Relaxed structures: Fm-3m KCl(100) on R-3m CuCrO2(1-102)

2 cells of KCl(100) on 2 of CuCrO2(1-102), with [010] along [11-20]; the film is strained by −4.5% and −4.8% in the plane and +0.8% along its normal. The learned potential PET-MAD placed the film on the substrate, for up to three pairs of terminations. DFT then relaxed up to 6 Å on each side of the interface, with the rest of the substrate held and the rest of the film rigid, and the same atoms of each slab alone.

The interface (12 Cl, 16 Cr, 16 Cu, 12 K and 32 O atoms), relaxed in r2SCAN+rVV10:
88
Lattice="5.9385 0 0 0 5.962 0 0 0 50.4" pbc="T T F"
O 0.002 3.904 7.021
O 2.971 3.904 7.021
Cr 1.486 2.896 7.61
Cr 4.455 2.896 7.61
Cu 0.001 5.671 7.591
Cu 2.971 5.671 7.591
O 2.968 1.534 7.985
O 5.937 1.534 7.985
O 1.485 3.154 9.527
O 4.454 3.154 9.527
Cr 2.968 1.928 9.968
Cr 5.938 1.928 9.968
Cu 1.486 4.929 10.02
Cu 4.455 4.929 10.02
O 1.484 0.74 10.501
O 4.453 0.74 10.501
O 0 2.414 11.912
O 2.969 2.414 11.912
Cr 1.485 1.199 12.427
Cr 4.454 1.199 12.427
Cu 0 4.18 12.427
Cu 2.969 4.18 12.427
O 0 5.946 12.942
O 2.969 5.946 12.942
O 1.485 1.718 14.344
O 4.454 1.718 14.344
Cr 0 0.502 14.859
Cr 2.969 0.502 14.859
Cu 1.485 3.484 14.859
Cu 4.454 3.484 14.859
O 1.485 5.25 15.373
O 4.454 5.25 15.373
O 0 1.021 16.776
O 2.969 1.021 16.776
Cu 0 2.787 17.29
Cu 2.969 2.787 17.29
Cr 1.485 5.768 17.29
Cr 4.454 5.768 17.29
O 0 4.553 17.805
O 2.969 4.553 17.805
O 1.485 0.324 19.207
O 4.454 0.324 19.207
Cu 1.485 2.09 19.722
Cu 4.454 2.09 19.722
Cr 0 5.071 19.722
Cr 2.969 5.071 19.722
O 1.478 3.857 20.239
O 4.46 3.857 20.239
O 2.969 5.545 21.642
O 0 5.565 21.652
Cu 2.969 1.339 22.147
Cu 0 1.361 22.198
Cr 1.474 4.35 22.167
Cr 4.463 4.351 22.167
O 2.969 3.119 22.582
O 0 3.136 22.704
O 1.504 4.796 24.106
O 4.432 4.795 24.104
Cu 1.537 0.647 24.455
Cu 4.399 0.647 24.45
Cr 2.968 3.443 24.45
Cr 5.937 3.555 24.636
O 1.498 2.376 25.055
O 4.438 2.375 25.053
Cl 5.926 4.299 27.046
K 5.922 1.303 27.346
K 2.954 3.866 27.704
Cl 2.953 0.871 27.904
Cl 5.904 1.208 30.715
K 5.903 4.187 30.721
Cl 2.934 4.047 30.811
K 2.934 1.071 30.869
Cl 2.926 1.145 33.937
K 5.895 1.145 33.937
K 2.926 4.126 33.937
Cl 5.895 4.126 33.937
K 2.926 1.145 37.083
Cl 5.895 1.145 37.083
Cl 2.926 4.126 37.083
K 5.895 4.126 37.083
Cl 2.934 1.151 40.233
K 5.904 1.151 40.233
K 2.935 4.132 40.233
Cl 5.903 4.132 40.233
K 2.929 1.149 43.36
Cl 5.899 1.15 43.385
Cl 2.93 4.131 43.385
K 5.899 4.13 43.36

The strained slab of Fm-3m KCl(100) alone (12 Cl and 12 K atoms), relaxed in r2SCAN+rVV10:
24
Lattice="5.9385 0 0 0 5.962 0 0 0 28.8" pbc="T T F"
Cl 2.925 1.158 6.521
Cl 5.898 4.136 6.544
K 5.895 1.154 6.555
K 2.929 4.138 6.564
Cl 5.887 1.145 9.681
K 2.921 1.151 9.677
Cl 2.924 4.13 9.69
K 5.896 4.128 9.691
Cl 2.918 1.146 12.831
K 5.887 1.146 12.831
K 2.918 4.127 12.831
Cl 5.887 4.127 12.831
K 2.918 1.146 15.977
Cl 5.887 1.146 15.977
Cl 2.918 4.127 15.977
K 5.887 4.127 15.977
Cl 2.926 1.152 19.127
K 5.896 1.152 19.127
K 2.927 4.133 19.127
Cl 5.895 4.133 19.127
K 2.921 1.15 22.254
Cl 5.89 1.15 22.279
Cl 2.921 4.131 22.279
K 5.89 4.131 22.254
